Relaxed structures: Fm-3m CoSi2(110) on Pnnm CrB4(101)

3 cells of CoSi2(110) on 2 of CrB4(101), with [001] along [010]; the film is strained by +2.7% and −2.3% in the plane and −0.3% along its normal. The learned potential PET-MAD placed the film on the substrate, for up to three pairs of terminations. DFT then relaxed up to 6 Å on each side of the interface, with the rest of the substrate held and the rest of the film rigid, and the same atoms of each slab alone.

The interface (80 B, 21 Co, 20 Cr and 42 Si atoms), relaxed in r2SCAN+rVV10:
163
Lattice="5.4516 0 0 0 10.9986 0 0 0 38.4" pbc="T T F"
B 4.511 2.125 7.484
B 3.671 4.875 7.486
B 4.511 7.624 7.484
B 3.671 10.375 7.486
B 0.681 2.382 7.651
B 2.052 5.134 7.652
B 0.681 7.881 7.651
B 2.052 10.633 7.652
Cr 0 0.33 7.964
Cr 2.732 3.079 7.961
Cr 0 5.829 7.964
Cr 2.732 8.578 7.961
B 3.453 0.982 8.166
B 4.728 3.733 8.165
B 3.453 6.481 8.166
B 4.728 9.232 8.165
B 1.755 1.247 8.331
B 0.976 3.998 8.332
B 1.755 6.746 8.331
B 0.976 9.497 8.332
B 4.465 0.709 9.733
B 3.715 3.457 9.732
B 4.465 6.208 9.733
B 3.715 8.957 9.732
B 0.707 1 9.902
B 2.022 3.751 9.904
B 0.707 6.499 9.902
B 2.022 9.251 9.904
Cr 2.728 1.657 10.317
Cr 5.451 4.406 10.318
Cr 2.728 7.156 10.317
Cr 5.451 9.905 10.318
B 4.739 2.298 10.698
B 3.438 5.049 10.697
B 4.739 7.797 10.698
B 3.438 10.548 10.697
B 0.983 2.567 10.847
B 1.743 5.315 10.847
B 0.983 8.066 10.847
B 1.743 10.815 10.847
B 3.708 2.036 12.168
B 4.47 4.786 12.168
B 3.708 7.535 12.168
B 4.47 10.285 12.168
B 2.009 2.287 12.319
B 0.717 5.036 12.319
B 2.009 7.786 12.319
B 0.717 10.536 12.319
Cr 2.726 0.194 12.716
Cr 0 2.944 12.716
Cr 2.726 5.694 12.716
Cr 0 8.443 12.716
B 4.734 0.851 13.114
B 3.443 3.601 13.114
B 4.734 6.351 13.114
B 3.443 9.1 13.114
B 0.982 1.102 13.265
B 1.744 3.852 13.265
B 0.982 6.601 13.265
B 1.744 9.351 13.265
B 3.723 0.559 14.594
B 4.476 3.323 14.602
B 3.696 6.065 14.608
B 4.461 8.801 14.596
B 2.022 0.818 14.736
B 0.727 3.563 14.753
B 1.996 6.322 14.771
B 0.708 9.069 14.752
Cr 0.016 1.477 15.138
Cr 2.724 4.216 15.139
Cr 2.726 9.712 15.129
Cr 5.43 6.977 15.168
B 3.461 2.131 15.523
B 4.718 4.889 15.548
B 4.757 10.365 15.526
B 3.416 7.635 15.56
B 1.762 2.389 15.696
B 0.971 5.134 15.701
B 1.713 7.902 15.727
B 0.996 10.642 15.675
B 4.516 1.876 17.039
B 3.756 10.044 17.004
B 3.689 4.59 17.079
B 4.407 7.345 17.088
B 2.035 10.387 17.133
B 0.782 2.062 17.197
B 1.974 4.875 17.204
B 0.66 7.657 17.241
Cr 5.451 0.056 17.516
Cr 5.417 5.536 17.549
Cr 2.752 2.764 17.566
Cr 2.678 8.303 17.639
B 3.422 0.618 17.702
B 4.791 3.447 17.937
B 3.332 6.099 17.918
B 4.733 8.909 18.045
B 1.835 0.913 18.132
B 0.984 3.636 18.092
B 1.658 6.465 18.076
B 0.979 9.286 18.096
Co 3.614 1.097 19.624
Co 3.836 4.717 19.55
Si 5.268 6.533 19.817
Si 2.434 10.061 19.839
Si 2.311 2.974 19.889
Co 3.961 8.417 19.939
Si 5.153 10.28 19.851
Si 5.092 2.887 19.96
Si 2.614 6.644 19.954
Si 2.502 4.73 21.637
Si 5.133 4.757 21.625
Co 1.082 10.257 21.649
Si 2.462 1.067 21.673
Si 5.102 1.05 21.673
Co 1.05 2.897 21.669
Co 1.13 6.559 21.659
Si 2.501 8.424 21.746
Si 5.203 8.403 21.757
Co 3.81 1.072 23.532
Si 2.422 2.899 23.539
Co 3.816 4.735 23.503
Si 5.215 6.563 23.544
Si 2.432 10.235 23.55
Si 5.191 2.903 23.565
Si 2.445 6.571 23.56
Co 3.828 8.399 23.581
Si 5.202 10.239 23.555
Si 2.477 1.066 25.417
Si 5.16 1.065 25.416
Co 1.093 2.9 25.416
Si 2.477 4.733 25.417
Si 5.16 4.732 25.416
Co 1.093 6.566 25.416
Si 2.477 8.399 25.417
Si 5.16 8.398 25.416
Co 1.093 10.232 25.416
Co 3.817 1.063 27.293
Si 2.433 2.898 27.267
Si 5.205 2.898 27.266
Co 3.817 4.729 27.293
Si 2.433 6.564 27.267
Si 5.205 6.564 27.266
Co 3.817 8.396 27.293
Si 2.433 10.23 27.267
Si 5.205 10.23 27.266
Co 1.089 2.897 29.148
Co 1.089 6.563 29.148
Co 1.089 10.229 29.148
Si 2.483 1.065 29.152
Si 5.149 1.065 29.154
Si 2.483 4.731 29.152
Si 5.149 4.731 29.154
Si 2.483 8.398 29.152
Si 5.149 8.398 29.154
Si 2.498 2.899 30.928
Si 5.13 2.901 30.927
Si 2.498 6.566 30.928
Si 5.13 6.567 30.927
Si 2.498 10.232 30.928
Si 5.13 10.233 30.927
Co 3.813 1.066 31
Co 3.813 4.732 31
Co 3.813 8.398 31

The strained slab of Fm-3m CoSi2(110) alone (21 Co and 42 Si atoms), relaxed in r2SCAN+rVV10:
63
Lattice="5.4516 0 0 0 10.9986 0 0 0 25.6" pbc="T T F"
Co 3.813 1.055 7.159
Co 3.813 4.675 7.159
Co 3.812 8.337 7.155
Si 2.421 2.863 7.265
Si 5.204 2.863 7.264
Si 2.452 6.51 7.268
Si 5.173 6.51 7.268
Si 2.495 10.193 7.276
Si 5.13 10.193 7.275
Si 2.475 8.35 9.045
Si 5.15 8.35 9.045
Co 1.087 10.19 9.034
Si 2.477 1.031 9.051
Si 5.148 1.031 9.051
Co 1.087 2.859 9.087
Si 2.481 4.687 9.056
Si 5.144 4.687 9.056
Co 1.087 6.518 9.065
Co 3.812 1.015 10.922
Si 2.44 2.856 10.943
Si 5.184 2.856 10.943
Co 3.812 4.694 10.927
Si 2.431 6.524 10.937
Si 5.194 6.524 10.936
Co 3.812 8.36 10.917
Si 2.423 10.188 10.927
Si 5.201 10.187 10.927
Si 2.47 1.023 12.798
Si 5.154 1.022 12.798
Co 1.087 2.857 12.798
Si 2.47 4.689 12.798
Si 5.154 4.689 12.798
Co 1.087 6.523 12.798
Si 2.47 8.356 12.798
Si 5.154 8.355 12.798
Co 1.087 10.189 12.798
Si 2.426 2.855 14.648
Si 5.199 2.855 14.647
Si 2.426 6.521 14.648
Si 5.199 6.521 14.647
Si 2.426 10.187 14.648
Si 5.199 10.187 14.647
Co 3.811 1.02 14.674
Co 3.811 4.686 14.674
Co 3.811 8.352 14.674
Si 2.477 1.022 16.533
Si 5.143 1.022 16.535
Co 1.083 2.854 16.529
Si 2.477 4.688 16.533
Si 5.143 4.688 16.535
Co 1.083 6.52 16.529
Si 2.477 8.354 16.533
Si 5.143 8.354 16.535
Co 1.083 10.186 16.529
Si 2.492 2.856 18.31
Si 5.123 2.858 18.308
Si 2.492 6.522 18.31
Si 5.123 6.524 18.308
Si 2.492 10.189 18.31
Si 5.123 10.19 18.308
Co 3.807 1.023 18.381
Co 3.807 4.689 18.381
Co 3.807 8.355 18.381
